Relaxed structures from a DFT study of the aqueous oxidation of the Ge-Si bond of Ge(SiH3)(OH)2-SiH3 (a cluster model of SiGe) by HO2⁻; 1 further explicit water, multistep oxidation

They can include metastable forms and fragments. Learned potentials proposed many of the starting structures.

The reactants' complex (1 Ge, 11 H, 5 O and 2 Si atoms, charge -1, singlet), relaxed in B3LYP-D4 in a continuum of water:
19
pbc="F F F"
O -0.576 1.384 -0.795
Ge -0.907 0.125 0.459
O 0.197 0.477 1.872
Si -3.124 0.546 1.272
Si -0.355 -2.062 -0.392
O 1.891 1.193 -1.53
O 1.925 0.038 -2.433
O 2.711 0.293 0.749
H 0.392 1.312 -1.126
H 1.139 0.406 1.574
H -4.105 0.313 0.182
H -3.426 -0.367 2.403
H -3.226 1.955 1.734
H -1.007 -3.095 0.456
H 1.114 -2.273 -0.362
H -0.849 -2.207 -1.785
H 2.415 0.382 -3.197
H 3.359 0.929 1.085
H 2.429 0.652 -0.168

The products' complex (1 Ge, 11 H, 5 O and 2 Si atoms, charge -1, singlet), relaxed in B3LYP-D4 in a continuum of water:
19
pbc="F F F"
O -0.523 3.491 0.642
Ge -0.333 1.763 0.161
O -1.623 1.676 -1.091
Si 1.831 1.159 -0.678
Si 0.582 -2.513 0.893
O -0.765 -1.645 0.763
O -1.803 -1.026 -1.544
O -0.853 0.809 1.584
H 0.202 3.801 1.207
H -1.769 0.726 -1.338
H 1.728 -0.196 -1.269
H 2.226 2.142 -1.716
H 2.809 1.166 0.435
H 1.024 -3.102 -0.411
H 0.455 -3.668 1.84
H 1.744 -1.707 1.391
H -2.703 -1.383 -1.551
H -1.409 -1.313 -0.653
H -0.819 -0.18 1.335

An intermediate (1 Ge, 11 H, 5 O and 2 Si atoms, charge -1, singlet), relaxed in B3LYP-D4 in a continuum of water:
19
pbc="F F F"
O 1.859 1.413 1.603
Ge 2.314 1.465 -0.281
O 1.47 -0.244 -0.722
Si 0.23 2.736 -0.811
Si -1.66 -2.837 -0.253
O -1.498 -1.159 -0.144
O -0.915 -0.722 -1.408
O -0.419 0.08 2.234
H 2.626 1.094 2.102
H 0.421 0.551 1.997
H 0.393 4.194 -0.5
H -1.019 2.325 -0.095
H -0.112 2.696 -2.269
H -2.267 -3.195 1.049
H -0.332 -3.464 -0.43
H -2.55 -3.184 -1.383
H 2.132 -0.914 -0.946
H 0.066 -0.537 -1.138
H -0.739 -0.299 1.394

An intermediate (1 Ge, 11 H, 5 O and 2 Si atoms, charge -1, singlet), relaxed in B3LYP-D4 in a continuum of water:
19
pbc="F F F"
O -0.042 -1.286 -1.261
Ge -0.523 -0.395 0.358
O -1.149 -1.892 1.332
Si -2.742 0.322 -0.396
Si 1.632 0.802 1.505
O 2.966 1.6 2.382
O 4.215 1.42 1.652
O -1.208 -0.746 -3.628
H 0.922 -1.38 -1.317
H -0.446 -2.212 1.917
H -2.668 1.466 -1.351
H -3.523 -0.757 -1.071
H -3.567 0.79 0.757
H 1.728 1.571 0.239
H 0.7 1.216 2.585
H 2.183 -0.577 1.479
H 4.32 2.278 1.201
H -0.772 -0.957 -2.76
H -2.026 -1.264 -3.622

An intermediate (1 Ge, 11 H, 5 O and 2 Si atoms, charge -1, singlet), relaxed in B3LYP-D4 in a continuum of water:
19
pbc="F F F"
O -1.864 -2.237 -0.87
Ge -0.671 -0.941 -0.191
O 0.62 -2.15 0.297
Si -1.781 0.027 1.691
Si -0.227 0.223 -2.232
O 0.913 0.642 0.559
O 1.886 0.007 1.445
O 2.35 2.563 -0.523
H -2.193 -2.821 -0.17
H 1.295 -1.649 0.8
H -3.067 -0.65 2.023
H -2.081 1.456 1.416
H -0.9 -0.058 2.886
H -1.129 -0.217 -3.332
H 1.177 -0.031 -2.651
H -0.412 1.684 -2.041
H 1.513 0.161 2.33
H 1.795 1.816 -0.136
H 2.777 2.176 -1.3
